Relaxed point defects in Ho2TeSiO4 (Pbcm)

Each is one defect in a periodic cell, named by the atoms that it adds and removes. Nearby atoms may have rearranged, and its site needn't be the most stable one. Unless it was free, the lattice is the bulk crystal's, which may come from another functional.

One interstitial Si atom (Ho32O64Si17Te16, charge +3, atomic moments summing to 0.6 μB), loosely relaxed in r2SCAN:
129
Lattice="0 6.9335 -10.9916 0 6.9335 10.9916 12.1403 6.9335 0" pbc="T T T"
Ho 5.546 10.603 -8.258
Ho 0.511 7.084 -8.227
Te 9.642 13.176 -8.243
Te 2.819 9.265 -8.143
O 0.217 5.258 -6.759
O 5.792 8.91 -6.755
O 6.385 12.282 -6.797
O 11.8 15.738 -6.812
O 4.313 6.624 -5.902
O 1.586 7.395 -5.889
O 10.38 10.889 -5.796
O 4.363 10.991 -5.81
O 7.763 14.405 -5.815
Si 0.673 8.681 -5.518
Si 6.779 8.693 -5.476
Si 11.366 12.13 -5.459
Si 5.363 12.228 -5.505
Ho 8.405 12.18 -5.452
Ho 9.774 15.653 -5.445
Ho 2.234 5.281 -5.339
Ho 3.738 8.963 -5.214
O 1.637 9.951 -5.158
O 7.729 9.947 -5.071
O 10.432 13.41 -5.109
O 0.262 5.104 -4.166
O 5.75 8.53 -4.183
O 6.384 12.11 -4.206
O 11.808 15.529 -4.204
Te 3.611 4.129 -2.761
Te 2.511 7.528 -2.825
Te 8.566 7.659 -2.772
Ho 0.604 10.196 -2.797
Ho 5.464 13.686 -2.773
Ho 0.61 3.264 -2.731
Ho 6.782 10.233 -2.742
Te 3.607 11.054 -2.747
Te 9.653 11.133 -2.71
Ho 11.443 13.675 -2.72
Te 8.557 14.58 -2.736
Ho 5.522 6.756 -2.614
O 0.329 5.09 -1.304
O 6.41 5.124 -1.277
O 5.795 8.619 -1.314
O 11.862 8.625 -1.253
O 0.288 12.041 -1.345
O 6.383 12.127 -1.297
O 5.771 15.508 -1.317
O 11.843 15.576 -1.306
O 10.462 6.472 -0.402
O 7.751 9.957 -0.352
O 10.523 13.41 -0.361
O 7.76 16.872 -0.399
O 4.434 6.494 -0.347
O 1.72 9.957 -0.293
O 1.736 3.01 -0.208
Ho 3.757 8.766 -0.172
Ho 2.301 12.258 -0.231
O 4.355 13.406 -0.191
Ho 2.349 5.28 -0.103
Ho 3.772 15.689 -0.101
Si 5.387 5.229 0.027
Ho 8.436 5.218 -0.012
Si 0.72 8.706 0.002
Si 6.817 8.672 -0.011
Ho 9.809 8.691 -0.019
Si 11.457 12.124 0.002
Si 5.387 12.166 0.025
Ho 8.441 12.16 -0.022
Si 6.803 15.617 -0.027
Ho 9.809 15.623 -0.017
Si 11.404 19.064 -0.045
Si 0.73 1.759 0.058
O 1.661 7.413 0.263
O 7.806 7.426 0.297
O 4.5 10.842 0.332
O 10.424 17.816 0.299
O 4.417 3.976 0.363
O 10.46 10.892 0.363
O 1.678 14.35 0.415
O 7.782 14.372 0.356
O 0.335 5.245 1.297
O 6.408 5.337 1.315
O 5.808 8.688 1.283
O 11.847 8.788 1.349
O 0.232 12.218 1.264
O 6.416 12.254 1.307
O 5.805 15.733 1.267
O 11.856 15.734 1.309
Te 3.358 5.919 2.748
Ho 0.525 7.068 2.747
Te 2.895 8.942 2.745
Ho 5.583 10.517 2.655
Te 2.872 11.982 2.694
Te 9.703 13.163 2.741
Ho 6.904 14.128 2.677
Te 8.58 16.673 2.739
Ho 11.403 17.561 2.729
Ho 6.78 7.15 2.769
Te 8.571 9.689 2.753
Ho 11.41 10.608 2.757
Si 4.183 13.988 3.288
O 6.429 12.178 4.099
O 0.319 5.249 4.21
O 5.771 8.781 4.219
O 11.828 15.751 4.167
O 10.433 10.909 5.143
O 7.742 14.384 5.094
O 1.627 7.432 5.191
O 4.357 10.964 5.196
Si 5.353 12.221 5.329
Si 0.683 8.715 5.475
Si 6.773 8.715 5.513
Si 11.427 12.144 5.497
Ho 8.407 12.2 5.495
Ho 9.778 15.638 5.5
Ho 2.316 5.347 5.611
Ho 3.744 8.812 5.677
O 4.398 6.553 5.839
O 1.679 9.966 5.779
O 10.488 13.429 5.835
O 7.685 10.009 5.897
O 6.244 12.323 6.692
O 0.298 5.135 6.808
O 5.768 8.616 6.827
O 11.813 15.581 6.786
Ho 6.762 10.208 8.246
Te 9.631 11.148 8.203
Ho 11.443 13.686 8.227
Te 2.472 7.581 8.283

One interstitial Si atom (Ho32O64Si17Te16, charge +1, atomic moments summing to 0.5 μB), relaxed in r2SCAN:
129
Lattice="0 6.9335 -10.9916 0 6.9335 10.9916 12.1403 6.9335 0" pbc="T T T"
Ho 0.594 7.101 -8.256
Si 3.76 7.562 -8.252
Ho 5.508 10.618 -8.253
Te 9.642 13.166 -8.253
Te 2.568 9.791 -8.249
O 0.237 5.273 -6.77
O 5.845 8.903 -6.755
O 6.389 12.247 -6.79
O 11.816 15.707 -6.819
O 1.652 7.421 -5.896
O 4.383 10.919 -5.813
O 10.418 10.874 -5.799
O 7.77 14.354 -5.835
Si 0.691 8.678 -5.522
Ho 3.758 8.733 -5.453
Si 6.81 8.705 -5.458
Si 11.397 12.124 -5.467
Si 5.369 12.163 -5.492
Ho 8.42 12.151 -5.464
Ho 9.782 15.616 -5.485
Ho 2.3 5.293 -5.299
O 4.36 6.467 -5.235
O 1.664 9.931 -5.16
O 7.784 9.943 -5.072
O 10.446 13.393 -5.111
O 0.281 5.11 -4.166
O 5.762 8.583 -4.186
O 6.394 12.072 -4.196
O 11.812 15.52 -4.222
Te 3.6 4.122 -2.766
Ho 5.435 6.735 -2.759
Te 2.468 7.581 -2.79
Te 8.555 7.646 -2.761
Ho 0.63 10.187 -2.792
Ho 5.435 13.669 -2.756
Te 8.557 14.578 -2.753
Ho 0.632 3.252 -2.724
Ho 6.758 10.219 -2.726
Te 3.603 11.055 -2.75
Te 9.651 11.124 -2.699
Ho 11.447 13.673 -2.733
O 0.313 5.112 -1.308
O 6.393 5.141 -1.319
O 5.769 8.582 -1.324
O 11.812 8.586 -1.294
O 0.279 12.045 -1.348
O 6.384 12.103 -1.274
O 5.762 15.516 -1.328
O 11.817 15.555 -1.306
O 1.665 2.997 -0.355
O 4.402 6.491 -0.375
O 10.444 6.461 -0.401
O 7.717 9.945 -0.358
O 10.491 13.405 -0.352
O 7.784 16.877 -0.442
O 1.684 9.95 -0.328
O 4.358 13.4 -0.277
Ho 2.3 12.228 -0.219
Ho 8.42 5.22 -0.052
Ho 2.346 5.269 -0.094
Ho 3.736 8.741 -0.126
Si 6.81 15.638 -0.056
Ho 3.76 15.668 -0.062
Si 0.69 1.745 0.006
Si 5.368 5.23 -0.022
Si 0.699 8.696 -0.005
Si 6.777 8.66 -0.015
Ho 9.781 8.685 -0.032
Si 11.441 12.13 -0.003
Si 5.359 12.155 0.026
Ho 8.413 12.164 0.013
Ho 9.797 15.613 -0.008
Si 11.394 19.058 -0.048
O 4.383 3.985 0.296
O 1.643 7.412 0.299
O 7.773 7.423 0.321
O 4.442 10.854 0.33
O 7.754 14.373 0.338
O 10.413 17.809 0.282
O 10.452 10.892 0.367
O 1.647 14.354 0.386
O 5.844 15.835 1.242
O 0.323 5.255 1.29
O 6.389 5.314 1.275
O 5.769 8.704 1.282
O 11.813 8.776 1.302
O 0.235 12.205 1.254
O 6.348 12.273 1.339
O 11.833 15.724 1.3
Te 3.439 6.015 2.74
Ho 0.582 7.08 2.735
Ho 6.754 7.123 2.739
Te 2.761 9.186 2.74
Te 8.548 9.696 2.74
Ho 5.514 10.527 2.739
Ho 11.409 10.606 2.739
Te 2.915 12.166 2.737
Te 9.648 13.184 2.74
Ho 6.729 14.16 2.74
Te 8.588 16.658 2.738
Ho 11.449 17.553 2.739
O 6.347 12.272 4.139
O 0.325 5.257 4.187
O 5.768 8.705 4.197
O 11.835 15.722 4.176
O 4.438 10.856 5.148
O 10.456 10.89 5.109
O 7.753 14.372 5.141
O 1.648 7.413 5.182
Si 0.7 8.694 5.481
Si 6.776 8.659 5.494
Si 11.442 12.13 5.48
Si 5.36 12.155 5.452
Ho 8.412 12.162 5.463
Ho 9.798 15.611 5.483
Ho 2.346 5.268 5.571
Ho 3.736 8.739 5.605
O 7.718 9.943 5.836
O 1.682 9.95 5.808
O 10.492 13.404 5.831
O 4.404 6.491 5.853
O 0.313 5.112 6.785
O 5.769 8.582 6.803
O 6.385 12.1 6.752
O 11.817 15.554 6.782
Ho 6.756 10.218 8.205
Te 9.649 11.124 8.174
Ho 11.447 13.673 8.206
Te 2.464 7.576 8.271

O in place of one Ho atom (Ho31O65Si16Te16, charge +1), loosely relaxed in r2SCAN:
128
Lattice="0 6.9335 -10.9916 0 6.9335 10.9916 12.1403 6.9335 0" pbc="T T T"
Te 2.58 9.912 -8.188
Ho 5.541 10.608 -8.19
Te 9.374 12.478 -8.247
O 5.768 8.812 -6.767
O 6.344 12.259 -6.781
O 11.75 15.869 -6.694
O 0.342 5.068 -6.639
O 7.782 14.359 -5.87
O 1.77 7.519 -5.795
O 4.394 10.907 -5.798
O 10.35 10.885 -5.636
Si 0.69 8.689 -5.52
Si 6.753 8.701 -5.45
Si 5.339 12.179 -5.472
Ho 2.258 5.35 -5.391
Ho 3.685 8.766 -5.36
Si 11.405 12.098 -5.433
Ho 9.813 15.71 -5.416
O 4.36 6.505 -5.344
Ho 8.411 12.237 -5.262
O 10.461 13.41 -5.19
O 1.636 9.965 -5.071
O 7.69 9.982 -5.099
O 5.722 8.584 -4.161
O 6.344 12.122 -4.16
O 11.838 15.486 -4.174
O 0.259 5.138 -4.096
Te 3.591 4.15 -2.816
Ho 0.638 10.169 -2.8
Te 8.533 14.553 -2.783
Ho 0.667 3.237 -2.714
Ho 5.407 6.726 -2.749
Te 2.476 7.56 -2.74
Te 8.533 7.621 -2.697
Ho 6.71 10.195 -2.697
Te 3.601 11.041 -2.743
Ho 5.391 13.679 -2.682
Ho 11.451 13.664 -2.725
Te 9.615 11.069 -2.642
O 0.243 12.047 -1.416
O 0.263 5.082 -1.278
O 6.33 5.149 -1.31
O 5.763 8.522 -1.288
O 11.849 8.565 -1.317
O 6.378 12.067 -1.297
O 5.706 15.536 -1.287
O 11.817 15.543 -1.328
O 1.695 2.983 -0.366
O 1.694 9.904 -0.382
O 10.476 13.448 -0.379
O 7.744 16.917 -0.43
O 4.34 6.453 -0.276
O 10.469 6.47 -0.311
O 7.669 9.939 -0.316
O 4.377 13.339 -0.306
Ho 2.305 5.218 -0.167
Ho 8.409 5.295 -0.238
Ho 2.236 12.224 -0.182
Ho 3.713 8.696 -0.131
Ho 9.825 8.766 -0.068
Ho 9.793 15.657 -0.092
Si 11.395 19.013 -0.073
Si 0.705 1.733 0.031
Si 5.321 5.186 0.008
Si 6.77 8.63 0.026
Si 0.702 8.667 -0.026
Si 5.344 12.07 -0.004
Ho 8.375 12.221 -0.011
Si 11.383 12.158 0.018
Si 6.783 15.671 -0.048
O 10.331 17.809 0.12
Ho 3.726 15.521 0.192
O 4.344 3.933 0.302
O 1.635 7.384 0.32
O 4.465 10.76 0.306
O 1.732 14.381 0.317
O 7.731 14.402 0.261
O 7.786 7.409 0.39
O 10.317 10.995 0.405
O 0.335 11.958 1.123
O 11.761 8.932 1.204
O 0.239 5.278 1.319
O 6.326 5.287 1.313
O 5.747 8.634 1.322
O 6.345 12.21 1.303
O 11.835 15.724 1.271
O 5.871 15.855 1.303
O 4.072 14.341 2.338
Ho 0.453 7.093 2.738
Ho 5.507 10.489 2.744
Ho 11.46 10.492 2.749
Te 3.166 12.532 2.666
Te 9.453 13.435 2.736
Ho 6.211 14.031 2.702
Te 3.199 5.747 2.762
Ho 6.779 7.103 2.752
Te 2.704 9.317 2.754
Te 8.62 9.562 2.754
Te 8.837 16.574 2.753
Ho 11.819 17.578 2.752
O 0.234 5.307 4.177
O 5.74 8.661 4.191
O 6.346 12.234 4.159
O 11.831 15.724 4.217
O 4.417 10.845 5.137
O 10.32 11.005 5.081
O 1.643 7.415 5.184
O 7.746 14.403 5.247
Si 6.763 8.644 5.484
Si 0.692 8.686 5.517
Si 5.322 12.145 5.455
Ho 8.361 12.225 5.483
Si 11.369 12.184 5.471
Ho 9.778 15.67 5.605
Ho 2.289 5.309 5.695
Ho 3.708 8.756 5.662
O 4.341 6.497 5.784
O 7.657 9.955 5.826
O 1.674 9.93 5.876
O 10.451 13.468 5.855
O 0.245 5.127 6.775
O 5.758 8.542 6.803
O 6.338 12.115 6.763
O 11.813 15.548 6.822
Te 9.6 11.093 8.112
Ho 6.687 10.203 8.191
Ho 11.453 13.679 8.223
Te 2.48 7.568 8.262

O in place of one Ho atom (Ho31O65Si16Te16, charge -1), loosely relaxed in r2SCAN:
128
Lattice="0 6.9335 -10.9916 0 6.9335 10.9916 12.1403 6.9335 0" pbc="T T T"
O 3.579 7.685 -8.644
Te 2.683 9.712 -8.197
Ho 5.562 10.575 -8.221
Te 9.691 13.191 -8.246
O 5.738 8.743 -6.779
O 6.366 12.264 -6.797
O 11.774 15.855 -6.712
O 0.33 5.053 -6.643
O 1.76 7.497 -5.755
O 4.42 10.894 -5.79
O 7.758 14.361 -5.841
O 10.35 10.875 -5.732
Si 0.695 8.689 -5.521
Si 6.742 8.666 -5.477
Si 5.356 12.176 -5.49
Ho 8.414 12.157 -5.482
Ho 9.816 15.599 -5.522
Ho 2.253 5.322 -5.409
Ho 3.695 8.745 -5.369
Si 11.406 12.077 -5.43
O 4.344 6.502 -5.286
O 7.676 9.946 -5.121
O 1.648 9.964 -5.089
O 10.472 13.378 -5.11
O 5.732 8.557 -4.173
O 6.375 12.116 -4.19
O 11.832 15.49 -4.184
O 0.264 5.103 -4.1
Te 3.596 4.142 -2.799
Ho 0.62 10.162 -2.794
Ho 0.643 3.233 -2.726
Ho 5.422 6.725 -2.741
Te 2.478 7.57 -2.704
Te 8.532 7.678 -2.748
Ho 6.728 10.211 -2.733
Te 3.608 11.041 -2.735
Te 9.589 11.13 -2.721
Ho 5.409 13.675 -2.716
Ho 11.428 13.665 -2.739
Te 8.538 14.614 -2.747
O 0.245 12.004 -1.412
O 0.278 5.086 -1.302
O 6.36 5.159 -1.288
O 5.743 8.545 -1.298
O 11.815 8.579 -1.329
O 6.368 12.09 -1.278
O 5.717 15.484 -1.287
O 11.801 15.541 -1.297
O 1.686 2.976 -0.369
O 10.476 6.439 -0.395
O 1.692 9.893 -0.363
O 10.479 13.416 -0.359
O 7.701 16.879 -0.393
O 4.348 6.457 -0.27
O 7.677 9.938 -0.344
O 4.347 13.354 -0.273
Ho 2.307 5.209 -0.125
Ho 3.717 8.707 -0.085
Ho 2.226 12.198 -0.144
Si 11.39 18.992 -0.078
Si 0.684 1.728 0.007
Si 5.34 5.2 0.018
Ho 8.407 5.215 -0.012
Si 6.758 8.647 0.007
Si 0.681 8.674 0.005
Ho 9.814 8.658 0.031
Si 5.351 12.12 0.031
Si 11.398 12.118 -0.004
Ho 8.398 12.15 -0.015
Si 6.764 15.61 -0.024
Ho 9.772 15.61 0.013
O 1.676 14.345 0.222
Ho 3.699 15.509 0.176
O 10.324 17.799 0.221
O 4.395 3.925 0.316
O 7.765 7.417 0.347
O 4.479 10.8 0.348
O 10.351 10.919 0.3
O 7.749 14.367 0.343
O 1.61 7.39 0.376
O 0.315 11.941 1.129
O 11.77 8.917 1.207
O 0.273 5.227 1.289
O 6.36 5.31 1.316
O 5.751 8.664 1.314
O 6.359 12.272 1.329
O 5.815 15.715 1.309
O 11.806 15.73 1.3
Ho 0.511 7.1 2.743
Ho 11.467 10.497 2.742
Ho 5.481 10.567 2.744
Te 3.086 12.62 2.682
Te 9.632 13.16 2.737
Ho 6.746 14.111 2.743
Te 3.241 5.784 2.776
Ho 6.835 7.128 2.754
Te 2.682 9.446 2.754
Te 8.535 9.722 2.751
Te 8.591 16.641 2.755
Ho 11.557 17.659 2.752
O 0.268 5.251 4.205
O 5.743 8.698 4.2
O 6.35 12.278 4.151
O 11.801 15.737 4.186
O 1.61 7.42 5.123
O 4.424 10.876 5.122
O 7.733 14.366 5.143
O 10.355 10.925 5.186
Si 5.332 12.177 5.447
Si 0.671 8.696 5.486
Si 6.756 8.66 5.499
Ho 8.386 12.149 5.497
Si 11.386 12.137 5.489
Ho 9.763 15.622 5.49
Ho 3.713 8.761 5.616
Ho 2.294 5.307 5.675
O 4.363 6.495 5.788
O 7.678 9.948 5.846
O 10.456 13.43 5.834
O 1.672 9.921 5.862
O 0.257 5.122 6.798
O 5.745 8.568 6.809
O 6.345 12.115 6.758
O 11.792 15.548 6.786
Te 2.48 7.57 8.21
Ho 6.709 10.21 8.238
Te 9.575 11.141 8.198
Ho 11.425 13.675 8.236

O in place of one Ho atom (Ho31O65Si16Te16, charge -3), loosely relaxed in r2SCAN:
128
Lattice="0 6.9335 -10.9916 0 6.9335 10.9916 12.1403 6.9335 0" pbc="T T T"
Te 9.63 13.125 -8.306
Ho 5.609 10.565 -8.168
O 1.246 8.919 -7.487
O 5.756 8.722 -6.783
O 6.419 12.235 -6.773
O 0.319 5.088 -6.716
O 11.383 15.553 -6.583
Si 0.702 8.583 -5.786
O 4.481 10.849 -5.801
O 10.397 10.856 -5.797
O 7.751 14.348 -5.794
Ho 2.299 5.199 -5.675
O 1.722 7.315 -5.574
Si 6.751 8.642 -5.475
Si 5.395 12.142 -5.472
Si 11.428 12.081 -5.463
Ho 8.445 12.153 -5.492
Ho 3.666 8.6 -5.429
Ho 9.767 15.655 -5.249
O 4.423 6.464 -5.143
O 1.635 9.869 -5.149
O 7.694 9.918 -5.127
O 10.448 13.33 -5.083
O 0.3 5.068 -4.155
O 5.731 8.556 -4.18
O 6.409 12.089 -4.174
O 11.886 15.458 -4.198
Ho 0.67 10.12 -2.912
Ho 0.664 3.24 -2.775
Te 3.575 4.171 -2.848
Ho 6.727 10.192 -2.755
Te 9.623 11.089 -2.765
Ho 11.513 13.668 -2.804
Ho 5.402 6.715 -2.738
Te 2.523 7.648 -2.655
Te 8.552 7.623 -2.729
Te 3.582 11.102 -2.741
Ho 5.386 13.656 -2.716
Te 8.522 14.533 -2.657
O 11.835 8.552 -1.366
O 0.305 11.993 -1.397
O 0.303 5.08 -1.324
O 6.386 5.081 -1.318
O 5.737 8.594 -1.297
O 6.381 12.01 -1.3
O 5.728 15.535 -1.293
O 11.826 15.525 -1.312
O 1.69 2.965 -0.378
O 4.43 6.442 -0.376
O 10.495 6.404 -0.414
O 7.736 9.907 -0.359
O 4.444 13.397 -0.391
O 10.484 13.389 -0.363
O 1.712 9.902 -0.317
O 7.742 16.848 -0.35
Ho 2.318 5.207 -0.116
Si 11.439 18.976 -0.084
Si 0.696 1.701 -0.034
Si 5.363 5.157 -0.021
Ho 8.429 5.183 -0.02
Ho 9.816 8.645 0.028
Si 0.697 8.676 -0.013
Ho 3.709 8.684 -0.011
Si 6.756 8.667 0.001
Si 5.374 12.128 0.004
Ho 8.43 12.11 -0.026
Si 11.425 12.102 -0.01
Ho 3.692 15.564 0.013
Si 6.753 15.612 -0.001
Ho 9.791 15.563 0.036
Ho 2.294 12.14 0.091
O 10.382 10.888 0.239
O 1.728 14.349 0.185
O 10.386 17.767 0.228
O 4.35 3.925 0.261
O 1.651 7.407 0.373
O 7.702 7.395 0.362
O 4.383 10.901 0.399
O 7.693 14.34 0.383
O 0.325 5.267 1.248
O 11.771 8.859 1.16
O 0.333 11.981 1.166
O 6.389 5.22 1.274
O 5.735 8.76 1.295
O 6.415 12.189 1.284
O 5.753 15.733 1.304
O 11.812 15.691 1.283
Te 3.618 6.214 2.681
Ho 0.6 7.081 2.701
Ho 6.789 7.132 2.721
Te 9.665 13.111 2.716
Te 3.589 13.4 2.72
Ho 6.725 14.042 2.723
Ho 11.542 17.621 2.741
Te 2.579 3.338 2.819
Te 2.52 9.663 2.767
Te 8.516 9.703 2.773
Ho 5.408 10.635 2.755
Te 8.597 16.577 2.77
Ho 11.58 10.216 2.886
O 0.313 5.26 4.175
O 5.731 8.709 4.197
O 6.423 12.227 4.2
O 11.798 15.67 4.18
O 1.658 7.379 5.105
O 4.434 10.893 5.062
O 10.43 10.917 5.174
O 7.746 14.338 5.17
Ho 2.349 5.131 5.44
Si 0.687 8.636 5.463
Si 6.741 8.646 5.496
Ho 3.7 8.678 5.536
Si 5.382 12.148 5.484
Ho 8.429 12.131 5.468
Si 11.438 12.149 5.466
Ho 9.781 15.609 5.515
O 4.393 6.449 5.813
O 1.666 9.881 5.832
O 10.481 13.414 5.829
O 7.659 9.931 5.887
O 0.328 5.119 6.755
O 5.722 8.555 6.799
O 6.39 12.059 6.79
O 11.819 15.502 6.773
Te 2.5 7.646 8.193
Ho 6.711 10.191 8.214
Te 9.618 11.072 8.175
Ho 11.49 13.635 8.238

O in place of one Ho atom (Ho31O65Si16Te16, charge -5), loosely relaxed in r2SCAN:
128
Lattice="0 6.9335 -10.9916 0 6.9335 10.9916 12.1403 6.9335 0" pbc="T T T"
Ho 0.626 7.121 -8.393
Ho 5.358 10.572 -8.379
Te 2.413 9.715 -8.282
Te 9.655 13.143 -8.217
O 0.333 5.271 -6.783
O 5.752 8.763 -6.786
O 6.431 12.19 -6.803
O 11.801 15.656 -6.779
O 4.401 10.89 -5.863
O 1.715 7.428 -5.83
O 10.491 10.862 -5.812
O 7.737 14.317 -5.815
Ho 2.369 5.208 -5.505
Si 0.713 8.668 -5.515
Ho 3.72 8.704 -5.474
Si 6.773 8.668 -5.498
Si 5.403 12.125 -5.512
Ho 8.444 12.11 -5.497
Si 11.473 12.12 -5.473
Ho 9.815 15.575 -5.467
O 4.426 6.477 -5.176
O 10.473 13.363 -5.155
O 1.676 9.929 -5.143
O 7.771 9.906 -5.132
O 0.361 5.117 -4.195
O 5.767 8.593 -4.193
O 6.422 12.03 -4.212
O 11.848 15.517 -4.2
Te 3.622 4.173 -2.78
Te 8.583 7.638 -2.763
Te 2.544 7.678 -2.758
Te 3.652 11.047 -2.779
Ho 5.429 6.74 -2.708
Ho 0.709 10.186 -2.738
Ho 6.781 10.198 -2.746
Te 9.755 11.047 -2.69
Ho 11.567 13.678 -2.673
Te 8.615 14.535 -2.744
Ho 0.711 3.204 -2.581
Ho 5.367 13.679 -2.612
O 11.861 8.376 -1.352
O 5.872 15.474 -1.377
O 6.468 5.12 -1.305
O 0.513 5.488 -1.329
O 5.823 8.635 -1.31
O 0.308 12.03 -1.317
O 6.473 11.98 -1.312
O 11.837 15.559 -1.277
O 2.156 2.461 -0.607
O 4.484 13.254 -0.458
O 4.576 6.553 -0.434
O 1.686 9.987 -0.367
O 10.534 13.312 -0.362
O 0.198 3.514 -0.326
O 10.454 6.399 -0.308
O 7.793 9.934 -0.307
O 7.742 16.842 -0.339
Si 11.564 11.968 -0.052
Ho 2.41 12.381 -0.133
Si 0.744 1.807 -0.025
Ho 8.469 5.19 -0.004
Si 5.448 5.269 0
Si 0.723 8.733 0.022
Si 6.817 8.674 0.008
Ho 9.866 8.742 -0.028
Si 5.441 12.044 -0.012
Ho 8.494 12.191 -0.01
Ho 9.792 15.539 0.029
Si 6.711 15.604 0.006
Si 11.458 19.021 0.005
Ho 2.344 4.505 0.097
Ho 3.708 8.604 0.064
O 7.826 7.438 0.326
O 10.441 17.773 0.296
O 4.539 4.025 0.431
O 1.698 7.521 0.443
O 4.507 10.783 0.392
O 7.741 14.36 0.361
O 1.327 14.182 0.454
O 10.265 11.016 0.582
O 6.488 5.354 1.294
O 5.803 8.702 1.314
O 11.747 8.733 1.321
O 0.293 12.063 1.329
O 6.447 12.195 1.296
O 11.812 15.724 1.308
O 0.302 5.327 1.363
O 5.865 15.705 1.389
Te 3.621 6.217 2.699
Ho 0.724 7.121 2.669
Ho 5.417 10.602 2.738
Ho 11.456 10.622 2.703
Te 3.599 13.156 2.718
Ho 6.723 14.092 2.706
Ho 6.747 7.115 2.771
Te 2.523 9.71 2.793
Te 8.548 9.663 2.826
Te 9.658 13.232 2.808
Te 8.578 16.646 2.77
Ho 11.497 17.516 2.779
O 0.338 5.293 4.204
O 5.749 8.735 4.225
O 6.413 12.21 4.196
O 11.827 15.693 4.192
O 1.669 7.422 5.07
O 10.477 10.865 5.127
O 4.436 10.88 5.15
O 7.733 14.336 5.161
Ho 9.813 15.548 5.45
Si 6.765 8.642 5.524
Si 0.71 8.671 5.488
Ho 3.726 8.675 5.534
Si 5.394 12.147 5.497
Ho 8.427 12.105 5.479
Si 11.462 12.109 5.484
Ho 2.372 5.268 5.553
O 4.445 6.462 5.793
O 1.703 9.91 5.828
O 7.735 9.898 5.884
O 10.491 13.36 5.862
O 0.32 5.06 6.788
O 5.749 8.563 6.817
O 6.422 12.069 6.785
O 11.818 15.511 6.768
Te 2.443 7.436 8.127
Te 9.65 11.084 8.205
Ho 11.502 13.638 8.235
Ho 6.739 10.158 8.294

O in place of one Ho atom (Ho31O65Si16Te16, charge -2, atomic moments summing to 0.6 μB), relaxed in r2SCAN:
128
Lattice="0 6.9335 -10.9916 0 6.9335 10.9916 12.1403 6.9335 0" pbc="T T T"
Te 9.676 13.195 -8.256
Te 2.501 9.806 -8.161
Ho 5.467 10.616 -8.177
O 5.713 8.784 -6.753
O 6.365 12.273 -6.784
O 11.74 15.829 -6.694
O 0.331 5.066 -6.647
O 4.404 10.922 -5.828
O 7.752 14.361 -5.832
O 1.737 7.475 -5.73
O 10.357 10.878 -5.734
Si 0.673 8.667 -5.512
Si 6.731 8.666 -5.471
Si 5.351 12.189 -5.478
Ho 8.413 12.15 -5.492
Ho 9.802 15.61 -5.497
Ho 2.256 5.311 -5.422
Ho 3.673 8.745 -5.378
Si 11.407 12.084 -5.428
O 4.328 6.505 -5.31
O 1.614 9.948 -5.069
O 7.669 9.943 -5.1
O 10.461 13.378 -5.116
O 5.719 8.554 -4.165
O 6.372 12.113 -4.186
O 11.814 15.477 -4.169
O 0.265 5.107 -4.099
Te 3.581 4.163 -2.801
Ho 0.619 10.166 -2.807
Te 3.585 11.06 -2.791
Ho 0.651 3.231 -2.701
Ho 5.413 6.729 -2.718
Te 2.473 7.586 -2.704
Te 8.544 7.676 -2.72
Ho 6.727 10.208 -2.748
Te 9.593 11.134 -2.712
Ho 5.39 13.678 -2.694
Ho 11.429 13.662 -2.726
Te 8.535 14.603 -2.731
O 0.25 12.008 -1.411
O 0.285 5.081 -1.289
O 6.36 5.115 -1.288
O 11.842 8.548 -1.298
O 5.742 8.56 -1.299
O 6.379 12.047 -1.306
O 5.713 15.529 -1.288
O 11.787 15.542 -1.295
O 1.687 2.973 -0.351
O 10.474 6.424 -0.386
O 1.685 9.894 -0.374
O 4.372 13.325 -0.374
O 10.48 13.409 -0.358
O 7.775 16.875 -0.429
O 4.378 6.456 -0.33
O 7.694 9.928 -0.327
Ho 2.244 12.18 -0.166
Ho 2.315 5.167 -0.06
Ho 3.7 8.673 -0.059
Si 11.401 18.985 -0.072
Si 0.712 1.714 0.042
Si 5.333 5.183 0.011
Ho 8.413 5.199 -0.009
Si 6.755 8.649 0.005
Si 0.675 8.676 -0.003
Si 5.344 12.073 -0.014
Ho 8.387 12.131 0.007
Si 11.403 12.116 0.008
Si 6.777 15.667 -0.044
Ho 9.827 8.641 0.06
Ho 9.769 15.586 0.064
O 10.341 17.786 0.218
O 4.33 3.954 0.325
O 4.424 10.78 0.269
O 10.365 10.912 0.319
O 1.73 14.347 0.288
Ho 3.75 15.471 0.275
O 1.609 7.396 0.366
O 7.74 7.406 0.363
O 7.666 14.365 0.359
O 0.331 11.947 1.133
O 11.773 8.897 1.224
O 0.289 5.24 1.294
O 6.35 5.285 1.309
O 5.735 8.68 1.305
O 6.342 12.187 1.291
O 11.805 15.73 1.3
O 5.854 15.923 1.276
O 4.333 14.255 2.229
Te 3.397 6.064 2.75
Ho 0.52 7.107 2.742
Ho 6.798 7.118 2.742
Te 3.222 12.597 2.651
Te 9.606 13.182 2.718
Ho 6.513 14.129 2.654
Te 2.599 9.512 2.769
Te 8.523 9.727 2.767
Ho 5.468 10.537 2.755
Ho 11.491 10.501 2.759
Te 8.564 16.645 2.775
Ho 11.545 17.66 2.757
O 6.324 12.271 4.142
O 0.282 5.28 4.203
O 5.725 8.69 4.208
O 11.793 15.733 4.199
O 1.612 7.424 5.14
O 4.413 10.866 5.148
O 10.368 10.94 5.152
O 7.721 14.365 5.185
Si 5.319 12.177 5.447
Ho 8.371 12.161 5.438
Si 0.662 8.692 5.5
Si 6.743 8.654 5.502
Si 11.387 12.157 5.482
Ho 9.748 15.617 5.485
Ho 2.296 5.271 5.579
Ho 3.694 8.747 5.622
O 4.36 6.502 5.818
O 7.658 9.951 5.848
O 10.45 13.442 5.82
O 1.658 9.92 5.877
O 0.265 5.137 6.783
O 5.737 8.567 6.815
O 6.337 12.127 6.753
O 11.785 15.545 6.801
Te 2.473 7.592 8.237
Ho 6.71 10.22 8.205
Te 9.579 11.16 8.161
Ho 11.435 13.679 8.237
